Relaxed structures from a DFT study of an O vacancy near the interface of amorphous HfO2 on amorphous SiO2

They can include metastable forms and reference structures, such as a clean host or a free molecule. Learned potentials proposed many of the starting structures, and made any amorphous part.

A periodic cell (Hf40O149Si35, charge +1, net moment 1 μB), relaxed in r2SCAN:
224
Lattice="11 0 0 0 11 0 0 0 24.3671" pbc="T T T"
O 7.028 3.697 0.083
Hf 8.045 7.37 0.14
Si 7.988 2.381 0.188
Hf 3.318 10.767 0.23
O 1.201 3.281 0.568
O 0.814 8.72 0.581
O 7.024 1.264 0.943
Hf 4.343 7.607 0.903
O 9.306 2.812 1.082
Hf 10.604 4.625 1.145
O 6.255 8.027 1.241
O 1.636 0.27 1.293
O 9.039 8.715 1.421
Hf 10.822 10.386 1.366
O 8.725 5.823 1.462
Hf 7.26 10.087 1.485
O 3.993 0.9 1.872
O 3.444 9.286 1.884
O 9.024 0.146 1.991
Hf 2.241 2.118 2.057
O 0.646 5.895 2.297
O 4.178 3.382 2.518
O 3.44 6.708 2.473
Hf 5.662 1.96 2.692
O 0.177 1.453 2.937
O 5.829 10.799 2.939
O 7.378 3.025 2.973
O 0.204 9.145 3.017
Hf 9.242 1.892 3.097
O 9.814 4.141 3.235
Hf 7.899 4.983 3.159
Hf 1.628 7.641 3.204
O 7.546 9.163 3.324
O 1.553 3.503 3.403
Hf 9.334 8.307 3.434
Hf 3.728 10.47 3.503
O 5.974 5.519 3.595
Hf 4.003 5.089 3.656
O 2.562 1.032 3.921
Hf 0.386 5.002 4.332
O 8.336 6.671 4.307
O 8.178 0.608 4.374
O 10.92 7.118 4.432
O 2.768 8.759 4.464
O 5.39 1.694 4.643
O 2.196 5.992 4.604
Hf 6.665 10.136 4.857
Hf 1.119 1.994 4.965
O 9.987 2.333 5.18
O 3.89 3.883 5.325
O 4.673 10.213 5.252
O 7.602 4.426 5.422
O 6.141 8.201 5.441
O 9.267 9.099 5.359
Hf 6.557 6.247 5.643
O 4.495 6.287 5.558
O 0.294 0.176 5.66
O 1.272 3.877 5.826
O 10.168 5.293 6.03
Hf 9.211 0.365 6.083
Hf 4.116 8.36 6.098
Hf 9.847 7.307 6.239
Hf 4.459 2.208 6.326
Hf 9.029 3.63 6.528
O 2.424 1.627 6.598
Hf 2.766 5.155 6.567
O 7.277 10.674 6.725
O 8.043 6.787 7.048
O 0.47 8.1 7.139
O 8.378 1.842 7.165
Hf 0.906 10.136 7.207
O 2.828 9.666 7.3
O 3.168 7.007 7.453
O 5.933 2.88 7.597
O 4.768 0.651 7.695
O 9.916 10.441 7.793
O 3.426 3.651 7.944
O 5.096 8.731 7.908
O 0.046 2.978 8.047
O 1.25 5.5 7.997
O 5.825 5.753 8.087
Hf 6.779 0.979 8.26
Hf 1.83 2.277 8.467
O 8.84 4.242 8.46
O 1.178 0.398 8.781
Hf 1.652 7.405 8.773
Hf 7.793 6.015 8.932
Hf 4.074 10.22 8.923
Hf 5.113 3.988 9.247
Hf 10.837 4.633 9.222
O 9.802 6.502 9.22
Hf 4.905 7.311 9.331
O 0.422 8.937 9.628
O 6.135 10.41 9.563
O 8.432 1.102 9.65
O 3.163 8.434 9.657
O 6.936 7.56 9.825
Hf 10.165 10.748 9.77
O 3.807 5.742 9.926
O 5.929 2.162 10.079
O 6.896 4.58 10.165
O 1.413 3.547 10.27
O 1.062 6.245 10.471
Hf 8.023 2.892 10.567
O 9.076 9.264 10.669
O 9.855 3.723 10.883
Hf 10.405 7.636 10.903
O 4.004 3.63 11.042
Hf 7.071 9.34 10.989
O 10.837 0.942 11.119
O 5.101 8.372 11.231
O 3.876 10.645 11.152
Hf 4.273 1.699 11.465
Hf 2.587 5.067 11.463
Hf 0.296 2.646 11.889
O 8.943 6.637 11.891
Si 4.153 9.35 12.134
O 7.317 10.898 12.149
O 2.391 1.882 12.319
O 7.883 2.434 12.431
O 0.374 7.837 12.569
O 2.894 8.755 12.941
O 5.464 1.597 12.973
O 1.038 4.376 12.972
O 3.473 5.931 12.999
O 7.24 8.219 12.967
Si 7.041 1.192 13.062
Si 8.376 7.065 13.323
O 5.189 9.772 13.344
Si 1.859 1.45 13.833
O 0.334 1.939 13.76
O 1.975 10.883 14.004
Si 0.059 7.61 14.127
Si 6.13 8.703 14.122
O 9.648 4.182 14.249
O 7.697 5.876 14.17
O 9.452 7.818 14.281
Si 2.306 9.367 14.345
Si 0.244 4.58 14.434
Si 4.312 6.059 14.372
O 5.328 7.344 14.388
O 7.498 0.922 14.58
O 5.067 4.633 14.588
O 0.428 6.158 14.687
O 2.813 2.204 14.87
O 0.972 8.674 14.912
Si 8.403 4.771 15.138
O 7.012 9.411 15.277
O 3.411 9.299 15.521
O 7.222 3.81 15.727
O 3.464 6.301 15.748
O 0.704 3.88 15.811
Si 7.675 10.852 15.759
Si 5.605 3.92 15.953
O 4.954 2.46 16.255
O 9.22 10.876 16.27
Si 3.403 2.012 16.365
O 9.132 5.458 16.402
O 0.308 1.435 16.845
O 3.096 0.514 16.854
Si 3.371 9.944 17.008
O 6.844 0.297 17.061
Si 0.898 2.948 17.115
O 5.071 4.829 17.205
Si 4.202 6.212 17.201
O 2.503 2.925 17.359
O 5.319 7.36 17.441
Si 10.018 0.65 17.463
O 4.779 9.851 17.709
O 2.374 9.085 17.943
Si 8.94 5.724 17.977
O 9.155 1.805 18.241
O 7.625 6.563 18.216
Si 6.175 10.389 18.199
O 3.097 6.493 18.351
O 0.165 3.472 18.468
O 10.208 6.553 18.515
O 7.025 9.053 18.546
Si 6.447 7.538 18.591
O 10.397 10.581 18.623
O 8.717 4.34 18.769
Si 2.6 7.898 19.036
Si 9.693 3.103 19.065
O 5.97 0.277 19.511
O 1.214 7.635 19.757
Si 10.677 7.238 19.892
O 5.905 7.138 20.068
Si 9.892 10.203 20.12
O 3.648 8.399 20.185
O 9.856 8.594 20.245
O 8.419 10.781 20.438
Si 7.016 0.529 20.695
O 9.679 2.87 20.684
O 7.202 2.117 20.811
O 10.491 6.168 21.104
Si 4.72 7.574 21.083
O 10.907 10.883 21.192
Si 8.363 2.869 21.638
O 3.933 6.299 21.7
O 7.825 4.342 22.023
O 6.336 10.989 22.05
O 5.405 8.51 22.245
Si 0.426 0.338 22.64
O 0.99 1.876 22.602
O 1.041 7.515 22.631
O 5.205 4.24 22.661
Si 10.674 6.584 22.66
O 2.595 4.125 22.778
Si 3.879 5.158 22.865
Si 6.137 9.738 23.013
O 1.732 10.293 22.976
O 8.544 2.056 23.052
Si 6.689 4.641 23.152
O 9.433 7.456 23.153
Si 1.969 2.817 23.509
O 6.77 6.174 23.576
Si 1.6 8.684 23.557
O 10.788 5.339 23.703
O 7.509 9.347 23.792
O 10.444 0.036 23.861
O 3.196 8.626 23.858
O 3.091 1.812 24.123
O 3.933 5.931 24.279
O 5.273 10.263 24.306

A periodic cell (Hf40O149Si35, charge +1, net moment 1 μB), relaxed in r2SCAN:
224
Lattice="11 0 0 0 11 0 0 0 24.3671" pbc="T T T"
O 7.04 3.688 0.086
Si 8.005 2.375 0.187
Hf 8.054 7.367 0.159
Hf 3.344 10.774 0.211
O 1.22 3.279 0.567
O 0.866 8.732 0.659
O 7.037 1.26 0.935
Hf 4.361 7.616 0.881
O 9.322 2.796 1.088
Hf 10.608 4.606 1.144
O 1.676 0.289 1.295
O 6.271 8.036 1.251
Hf 10.852 10.441 1.434
O 8.731 5.802 1.458
O 9.038 8.7 1.453
Hf 7.266 10.083 1.494
O 3.502 9.312 1.847
O 4.021 0.916 1.855
O 9.013 0.14 2.023
Hf 2.275 2.131 2.056
O 0.642 5.884 2.292
O 3.437 6.72 2.439
O 4.172 3.396 2.511
Hf 5.676 1.967 2.669
O 0.155 1.372 2.939
O 5.856 10.82 2.94
O 7.385 3.033 2.964
Hf 9.24 1.887 3.12
O 0.201 9.171 3.058
O 9.811 4.127 3.244
Hf 7.904 4.99 3.157
Hf 1.615 7.644 3.17
O 1.51 3.47 3.395
O 7.548 9.177 3.355
Hf 9.337 8.336 3.466
Hf 3.748 10.474 3.481
Hf 4.02 5.121 3.632
O 5.985 5.549 3.576
O 2.571 1.036 3.905
Hf 0.384 4.995 4.325
O 8.351 6.678 4.315
O 8.196 0.618 4.422
O 10.925 7.118 4.435
O 2.808 8.747 4.386
O 5.42 1.711 4.625
O 2.2 5.993 4.576
Hf 6.684 10.153 4.886
Hf 1.138 1.983 4.986
O 9.993 2.325 5.206
O 4.691 10.218 5.227
O 3.907 3.915 5.302
O 7.574 4.426 5.41
O 9.283 9.116 5.417
O 4.495 6.304 5.535
O 6.169 8.213 5.462
Hf 6.556 6.263 5.645
O 0.333 0.182 5.771
O 1.276 3.89 5.813
O 10.157 5.27 6.027
Hf 9.232 0.383 6.132
Hf 4.117 8.368 6.065
Hf 9.856 7.29 6.24
Hf 4.496 2.249 6.291
Hf 8.985 3.63 6.518
Hf 2.769 5.17 6.538
O 2.483 1.711 6.552
O 7.311 10.66 6.774
O 8.052 6.785 7.045
O 2.809 9.609 7.13
O 8.353 1.851 7.192
O 0.444 8.121 7.169
Hf 0.932 10.139 7.333
O 3.174 6.996 7.466
O 5.935 2.906 7.609
O 4.752 0.678 7.659
O 3.443 3.702 7.938
O 5.036 8.808 7.883
O 10.016 10.665 7.941
O 1.236 5.494 7.972
O 0.126 2.89 8.099
O 5.825 5.779 8.062
Hf 6.721 0.976 8.284
Hf 1.962 2.289 8.483
O 8.846 4.238 8.457
O 1.885 0.297 8.777
Hf 1.616 7.381 8.771
Hf 7.788 6.052 8.938
Hf 3.868 10.308 8.863
Hf 10.851 4.592 9.197
O 9.806 6.489 9.204
Hf 5.11 4.026 9.254
Hf 4.861 7.365 9.252
O 3.091 8.474 9.608
O 0.346 8.973 9.623
O 6.045 10.465 9.625
O 8.37 1.113 9.702
O 6.894 7.603 9.785
O 3.796 5.772 9.922
Hf 9.92 10.728 9.901
O 5.949 2.216 10.08
O 6.894 4.635 10.173
O 1.46 3.571 10.271
O 1.047 6.247 10.469
Hf 8.001 2.946 10.562
O 8.949 9.163 10.712
O 0.015 0.93 10.897
O 9.88 3.686 10.859
Hf 10.38 7.62 10.898
Hf 6.929 9.336 11.032
O 4.032 3.652 11.07
O 5.013 8.328 11.197
O 3.8 10.646 11.158
Hf 4.288 1.698 11.444
Hf 2.599 5.078 11.454
Hf 0.335 2.615 11.832
O 8.956 6.575 11.904
Si 4.093 9.335 12.097
O 7.461 10.883 12.153
O 2.413 1.882 12.313
O 7.901 2.45 12.418
O 0.349 7.879 12.559
O 5.511 1.531 12.922
O 1.01 4.338 12.947
Si 7.097 1.175 13.038
O 3.441 5.925 13.023
O 7.216 8.163 12.955
O 2.89 8.722 12.966
O 5.231 9.746 13.232
Si 8.369 7.032 13.321
O 0.312 1.867 13.681
Si 1.851 1.425 13.807
O 1.975 10.859 13.986
Si 0.042 7.611 14.113
Si 6.117 8.685 14.097
O 9.622 4.166 14.245
O 7.681 5.864 14.19
O 9.434 7.808 14.276
Si 0.217 4.567 14.401
Si 4.286 6.058 14.388
O 5.29 7.353 14.397
Si 2.296 9.35 14.357
O 7.528 0.934 14.572
O 5.055 4.639 14.601
O 0.413 6.146 14.638
O 2.775 2.184 14.866
O 0.962 8.654 14.923
Si 8.391 4.756 15.151
O 6.988 9.423 15.239
O 3.41 9.305 15.526
O 7.206 3.802 15.744
Si 7.661 10.853 15.746
O 0.688 3.861 15.771
O 3.447 6.296 15.769
Si 5.589 3.918 15.964
O 4.923 2.462 16.247
O 9.194 10.85 16.295
Si 3.374 2.008 16.36
O 9.138 5.438 16.409
O 0.277 1.433 16.827
O 3.075 0.512 16.861
O 6.802 0.303 17.027
Si 3.358 9.943 17.018
Si 0.868 2.947 17.09
O 5.062 4.825 17.22
Si 4.198 6.211 17.216
O 2.471 2.925 17.347
O 5.315 7.362 17.437
Si 10 0.647 17.47
O 4.759 9.854 17.732
O 2.363 9.076 17.947
Si 8.938 5.725 17.981
O 9.13 1.804 18.238
O 7.635 6.588 18.194
Si 6.163 10.404 18.189
O 0.133 3.482 18.437
O 3.101 6.493 18.373
O 10.211 6.542 18.528
O 7.022 9.071 18.526
Si 6.45 7.553 18.578
O 10.41 10.601 18.642
O 8.691 4.346 18.777
Si 9.671 3.106 19.056
Si 2.601 7.9 19.051
O 5.979 0.301 19.496
O 1.217 7.636 19.776
Si 10.679 7.238 19.901
O 5.916 7.154 20.058
Si 9.894 10.206 20.132
O 3.653 8.406 20.194
O 9.855 8.596 20.241
O 8.418 10.785 20.428
Si 7.02 0.537 20.689
O 9.679 2.874 20.675
O 7.204 2.123 20.822
O 10.498 6.174 21.118
Si 4.732 7.575 21.081
O 10.888 10.874 21.23
Si 8.371 2.875 21.641
O 3.949 6.292 21.685
O 7.834 4.347 22.032
O 6.342 10.979 22.035
O 5.423 8.498 22.251
O 0.984 1.871 22.617
Si 0.416 0.334 22.676
O 5.214 4.237 22.666
Si 10.673 6.58 22.676
O 1.031 7.521 22.681
O 2.599 4.125 22.765
Si 3.885 5.156 22.856
Si 6.16 9.732 23.009
O 1.721 10.291 23.005
O 8.565 2.058 23.051
Si 6.697 4.641 23.162
O 9.432 7.452 23.166
Si 1.98 2.816 23.503
O 6.77 6.17 23.6
Si 1.601 8.687 23.603
O 10.785 5.324 23.705
O 3.208 8.629 23.843
O 7.529 9.345 23.794
O 10.451 0.038 23.912
O 3.114 1.817 24.101
O 3.935 5.935 24.266
O 5.295 10.265 24.295

A periodic cell (Hf40O149Si35, charge +2), relaxed in r2SCAN:
224
Lattice="11 0 0 0 11 0 0 0 24.3671" pbc="T T T"
O 7.042 3.678 0.097
Si 8.014 2.371 0.191
Hf 8.055 7.357 0.158
Hf 3.362 10.77 0.206
O 1.228 3.285 0.565
O 0.926 8.713 0.744
Hf 4.375 7.599 0.87
O 7.05 1.258 0.955
O 9.327 2.789 1.104
Hf 10.614 4.595 1.147
O 1.705 0.306 1.316
O 6.277 8.038 1.255
O 8.738 5.796 1.47
O 9.035 8.686 1.46
Hf 7.265 10.069 1.487
Hf 10.877 10.472 1.481
O 4.056 0.92 1.842
O 3.533 9.315 1.837
O 9.009 0.123 2.041
Hf 2.336 2.159 2.023
O 0.649 5.879 2.302
O 3.441 6.716 2.437
O 4.181 3.399 2.521
Hf 5.691 1.96 2.672
O 0.124 1.304 2.979
O 7.383 3.043 2.98
O 5.854 10.816 2.953
Hf 9.217 1.873 3.126
Hf 1.589 7.653 3.124
O 0.188 9.186 3.092
Hf 7.921 4.99 3.165
O 9.814 4.123 3.262
O 1.487 3.45 3.377
O 7.534 9.172 3.36
Hf 9.324 8.345 3.462
Hf 3.751 10.472 3.468
Hf 4.035 5.137 3.626
O 5.997 5.558 3.588
O 2.579 1.039 3.869
Hf 0.389 4.987 4.331
O 8.351 6.687 4.335
O 8.175 0.614 4.433
O 10.922 7.114 4.426
O 2.809 8.733 4.364
O 5.431 1.704 4.638
O 2.205 5.976 4.584
Hf 1.12 1.945 4.928
Hf 6.664 10.154 4.883
O 9.982 2.301 5.202
O 4.665 10.23 5.246
O 3.939 3.923 5.319
O 7.593 4.433 5.437
O 9.266 9.132 5.43
O 4.49 6.309 5.533
O 6.141 8.217 5.457
Hf 6.562 6.267 5.632
O 1.295 3.853 5.816
O 0.34 0.178 5.858
O 10.172 5.272 6.048
Hf 4.09 8.364 6.034
Hf 9.228 0.365 6.127
Hf 9.85 7.295 6.226
Hf 4.497 2.248 6.285
O 2.489 1.701 6.487
Hf 9.008 3.612 6.535
Hf 2.777 5.172 6.512
O 7.271 10.667 6.782
O 8.042 6.801 7.051
O 8.341 1.841 7.186
O 0.436 8.13 7.17
O 2.784 9.607 7.157
Hf 0.914 10.152 7.449
O 3.165 6.987 7.466
O 5.936 2.908 7.637
O 4.694 0.744 7.764
O 5.022 8.782 7.876
O 10.992 2.928 7.995
O 3.429 3.665 7.958
O 1.243 5.459 7.976
O 9.978 10.69 7.978
O 5.809 5.771 8.078
Hf 6.722 0.974 8.28
Hf 1.825 2.378 8.315
O 8.805 4.244 8.487
Hf 1.603 7.363 8.748
O 1.964 0.43 8.81
Hf 3.911 10.245 8.829
Hf 7.767 6.06 8.927
Hf 10.805 4.625 9.192
O 9.797 6.503 9.199
Hf 5.1 4.024 9.26
Hf 4.844 7.338 9.261
O 3.068 8.454 9.617
O 0.34 9.006 9.599
O 6.083 10.422 9.579
O 8.33 1.163 9.705
O 6.868 7.584 9.809
O 3.8 5.742 9.934
Hf 9.831 10.746 9.926
O 5.847 2.172 10.125
O 1.433 3.522 10.183
O 6.861 4.626 10.19
O 1.027 6.225 10.458
Hf 8.011 2.985 10.569
O 8.927 9.152 10.732
O 10.979 0.889 10.913
O 9.887 3.68 10.854
Hf 10.385 7.638 10.899
O 3.948 3.574 11.014
Hf 6.909 9.328 11.043
O 3.877 10.719 11.125
O 4.987 8.349 11.18
Hf 2.565 5.062 11.45
Hf 4.387 1.707 11.605
Hf 0.353 2.584 11.799
O 8.973 6.584 11.902
Si 4.097 9.377 12.079
O 7.402 10.941 12.108
O 2.425 1.838 12.32
O 7.921 2.478 12.423
O 0.366 7.893 12.545
O 1.015 4.324 12.9
O 2.88 8.803 12.939
O 3.43 5.921 12.99
O 7.226 8.175 12.95
Si 7.151 1.204 13.075
O 5.561 1.627 13.092
O 5.252 9.767 13.203
Si 8.383 7.042 13.321
O 0.302 1.897 13.662
Si 1.831 1.426 13.822
O 1.888 10.864 14.04
Si 0.061 7.6 14.101
Si 6.117 8.692 14.089
O 9.613 4.168 14.213
O 7.688 5.883 14.191
O 5.269 7.367 14.346
O 9.456 7.818 14.264
Si 0.211 4.544 14.369
Si 4.277 6.062 14.363
Si 2.295 9.366 14.368
O 7.654 0.898 14.564
O 5.048 4.644 14.569
O 0.419 6.122 14.588
O 2.781 2.185 14.855
O 0.998 8.607 14.93
Si 8.395 4.758 15.14
O 6.992 9.418 15.231
O 3.435 9.338 15.509
O 0.683 3.842 15.738
O 7.201 3.802 15.709
O 3.443 6.31 15.742
Si 7.7 10.827 15.76
Si 5.586 3.927 15.939
O 4.92 2.473 16.232
O 9.217 10.799 16.343
Si 3.373 2.019 16.359
O 9.152 5.416 16.402
O 0.278 1.43 16.824
O 3.077 0.525 16.86
O 6.804 0.308 17
Si 3.369 9.957 17.016
Si 0.86 2.949 17.077
O 5.063 4.842 17.187
Si 4.195 6.225 17.192
O 2.464 2.942 17.331
O 5.311 7.379 17.411
Si 10.022 0.632 17.497
O 4.762 9.874 17.742
O 2.371 9.076 17.927
Si 8.933 5.716 17.973
O 9.138 1.789 18.25
O 7.627 6.586 18.151
Si 6.176 10.415 18.178
O 3.099 6.498 18.35
O 0.119 3.494 18.415
O 10.201 6.53 18.534
O 7.032 9.075 18.499
Si 6.452 7.559 18.551
O 10.456 10.608 18.676
O 8.674 4.337 18.77
Si 2.602 7.902 19.036
Si 9.666 3.107 19.053
O 6.009 0.317 19.483
O 1.217 7.642 19.762
Si 10.683 7.231 19.9
O 5.922 7.16 20.033
O 3.655 8.4 20.182
O 9.855 8.585 20.246
Si 9.911 10.195 20.152
O 8.438 10.786 20.431
Si 7.04 0.54 20.685
O 9.688 2.887 20.675
O 7.218 2.126 20.834
O 10.525 6.169 21.124
Si 4.74 7.572 21.064
O 10.894 10.842 21.271
Si 8.385 2.88 21.648
O 3.965 6.287 21.676
O 6.355 10.972 22.024
O 7.844 4.348 22.05
O 5.433 8.49 22.241
O 0.989 1.854 22.634
Si 0.418 0.319 22.708
O 5.217 4.226 22.67
Si 10.675 6.573 22.682
O 1.023 7.523 22.728
O 2.6 4.121 22.75
Si 3.89 5.15 22.844
Si 6.172 9.725 22.995
O 8.584 2.06 23.06
O 1.722 10.279 23.056
Si 6.696 4.631 23.172
O 9.425 7.436 23.161
Si 1.983 2.818 23.496
O 6.757 6.158 23.625
O 10.782 5.317 23.714
Si 1.613 8.673 23.653
O 3.226 8.62 23.846
O 7.535 9.335 23.793
O 10.46 0.027 23.954
O 3.122 1.835 24.122
O 3.927 5.924 24.26
O 5.31 10.269 24.284

A periodic cell (Hf40O149Si35), relaxed in r2SCAN:
224
Lattice="11 0 0 0 11 0 0 0 24.3671" pbc="T T T"
O 7.034 3.702 0.073
Si 7.989 2.383 0.188
Hf 8.047 7.365 0.159
Hf 3.324 10.774 0.223
O 1.212 3.276 0.567
O 0.81 8.743 0.578
O 7.017 1.269 0.927
Hf 4.339 7.614 0.904
O 9.307 2.808 1.079
Hf 10.6 4.62 1.155
O 6.254 8.021 1.232
O 1.647 0.28 1.272
O 9.043 8.721 1.416
Hf 10.825 10.413 1.389
O 8.722 5.831 1.487
Hf 7.264 10.093 1.486
O 3.994 0.905 1.866
O 3.455 9.295 1.874
O 9.01 0.155 1.983
Hf 2.24 2.115 2.07
O 0.652 5.88 2.288
O 4.168 3.388 2.517
O 3.447 6.716 2.472
Hf 5.66 1.966 2.692
O 0.166 1.407 2.913
O 5.841 10.803 2.931
O 7.38 3.027 2.973
O 0.206 9.145 3.011
Hf 9.242 1.893 3.108
O 9.818 4.13 3.232
Hf 7.901 4.988 3.208
Hf 1.635 7.641 3.219
O 7.548 9.148 3.313
O 1.524 3.473 3.407
Hf 9.34 8.295 3.429
Hf 3.736 10.469 3.502
O 5.982 5.516 3.626
Hf 4.015 5.097 3.672
O 2.556 1.024 3.921
Hf 0.39 4.993 4.334
O 8.361 6.669 4.332
O 8.185 0.602 4.37
O 10.931 7.112 4.419
O 2.762 8.773 4.458
O 5.374 1.7 4.628
O 2.197 5.986 4.59
Hf 6.682 10.109 4.861
Hf 1.13 1.984 4.996
O 10.003 2.329 5.175
O 4.693 10.195 5.227
O 3.885 3.884 5.316
O 9.282 9.098 5.336
O 7.63 4.427 5.436
O 6.158 8.178 5.446
O 4.482 6.292 5.567
O 0.301 0.171 5.673
Hf 6.543 6.229 5.719
O 1.276 3.877 5.825
O 10.181 5.293 6.031
Hf 9.215 0.352 6.085
Hf 4.13 8.377 6.131
Hf 9.849 7.303 6.231
Hf 4.467 2.202 6.333
O 2.44 1.627 6.616
Hf 9.06 3.623 6.553
Hf 2.765 5.16 6.579
O 7.31 10.649 6.714
O 8.066 6.8 7.063
O 0.476 8.072 7.135
O 8.379 1.837 7.156
Hf 0.882 10.107 7.221
O 2.815 9.694 7.313
O 3.174 7.017 7.459
O 4.859 0.585 7.578
O 5.931 2.885 7.577
O 9.881 10.393 7.782
O 3.427 3.676 7.923
O 5.103 8.75 7.887
O 1.259 5.511 8.008
O 5.852 5.766 8.029
O 0.066 2.987 8.065
Hf 6.773 0.98 8.249
Hf 1.899 2.234 8.511
O 8.829 4.234 8.469
O 1.09 0.398 8.761
Hf 1.67 7.411 8.791
Hf 7.799 6.022 8.947
Hf 4.013 10.34 8.961
Hf 5.111 3.974 9.237
Hf 10.853 4.613 9.225
O 9.804 6.486 9.238
Hf 4.904 7.358 9.304
O 8.451 1.095 9.645
O 0.425 8.931 9.612
O 6.087 10.444 9.602
O 3.178 8.472 9.652
O 6.937 7.582 9.806
Hf 10.143 10.77 9.76
O 3.811 5.765 9.906
O 6.003 2.194 10.035
O 6.885 4.611 10.168
O 1.422 3.556 10.291
O 1.081 6.268 10.488
Hf 8.004 2.897 10.556
O 9.068 9.254 10.642
O 9.855 3.722 10.887
Hf 10.405 7.645 10.893
O 4.027 3.648 11.049
Hf 7.058 9.345 10.985
O 10.834 0.927 11.14
O 3.824 10.598 11.195
O 5.108 8.346 11.252
Hf 4.176 1.679 11.363
Hf 2.609 5.073 11.443
Hf 0.285 2.643 11.888
O 8.956 6.629 11.899
Si 4.149 9.318 12.151
O 7.396 10.858 12.176
O 2.366 1.877 12.316
O 7.872 2.424 12.419
O 0.353 7.88 12.575
O 5.45 1.518 12.84
Si 7.018 1.172 13.022
O 1.039 4.369 12.977
O 3.481 5.927 13.003
O 7.241 8.203 12.969
O 2.905 8.71 12.981
Si 8.38 7.057 13.324
O 5.194 9.755 13.353
Si 1.848 1.439 13.827
O 0.326 1.934 13.771
O 1.97 10.869 13.998
Si 0.049 7.619 14.127
Si 6.139 8.693 14.122
O 7.697 5.867 14.171
O 9.649 4.176 14.261
O 9.443 7.809 14.299
Si 0.246 4.582 14.425
Si 4.316 6.057 14.372
O 5.339 7.335 14.411
Si 2.3 9.356 14.356
O 7.425 0.941 14.573
O 5.07 4.631 14.599
O 0.424 6.162 14.675
O 2.806 2.185 14.872
O 0.963 8.67 14.933
Si 8.404 4.769 15.143
O 7.015 9.412 15.278
O 3.398 9.303 15.541
O 7.224 3.814 15.747
Si 7.646 10.872 15.741
O 0.705 3.894 15.814
O 3.466 6.298 15.751
Si 5.606 3.919 15.96
O 4.949 2.462 16.26
O 9.196 10.911 16.251
Si 3.398 2.011 16.364
O 9.131 5.465 16.407
O 0.3 1.444 16.843
O 3.097 0.52 16.878
Si 3.361 9.948 17.022
O 6.826 0.299 17.059
Si 0.894 2.955 17.11
O 5.071 4.827 17.215
Si 4.207 6.214 17.2
O 2.499 2.928 17.358
O 5.33 7.356 17.439
Si 10.001 0.666 17.45
O 4.77 9.841 17.723
Si 8.947 5.733 17.98
O 2.362 9.096 17.963
O 9.143 1.82 18.235
O 7.641 6.581 18.23
Si 6.166 10.392 18.2
O 3.103 6.504 18.352
O 0.164 3.476 18.468
O 10.22 6.554 18.519
Si 6.449 7.543 18.594
O 7.02 9.06 18.554
O 10.379 10.593 18.61
O 8.719 4.352 18.776
Si 2.602 7.903 19.044
Si 9.691 3.111 19.064
O 5.963 0.284 19.51
O 1.222 7.627 19.772
Si 10.681 7.241 19.899
O 5.903 7.135 20.067
Si 9.889 10.213 20.113
O 3.651 8.405 20.19
O 9.865 8.604 20.237
O 8.412 10.781 20.43
Si 7.012 0.53 20.695
O 9.677 2.871 20.681
O 7.201 2.118 20.809
O 10.484 6.175 21.11
Si 4.722 7.574 21.087
O 10.896 10.898 21.188
Si 8.362 2.87 21.638
O 3.93 6.299 21.694
O 7.823 4.344 22.012
O 6.336 10.986 22.046
O 5.409 8.508 22.243
Si 0.423 0.343 22.643
O 0.988 1.881 22.599
O 1.034 7.516 22.64
O 5.206 4.246 22.656
Si 10.666 6.585 22.671
O 2.596 4.127 22.773
Si 3.878 5.16 22.865
O 8.546 2.059 23.048
Si 6.143 9.734 23.015
O 1.728 10.296 22.959
Si 6.692 4.647 23.147
O 9.425 7.458 23.157
Si 1.976 2.814 23.507
O 6.775 6.178 23.567
Si 1.594 8.694 23.559
O 10.778 5.335 23.705
O 3.192 8.63 23.85
O 7.514 9.345 23.789
O 10.446 0.045 23.867
O 3.109 1.807 24.089
O 3.933 5.937 24.274
O 5.277 10.261 24.302
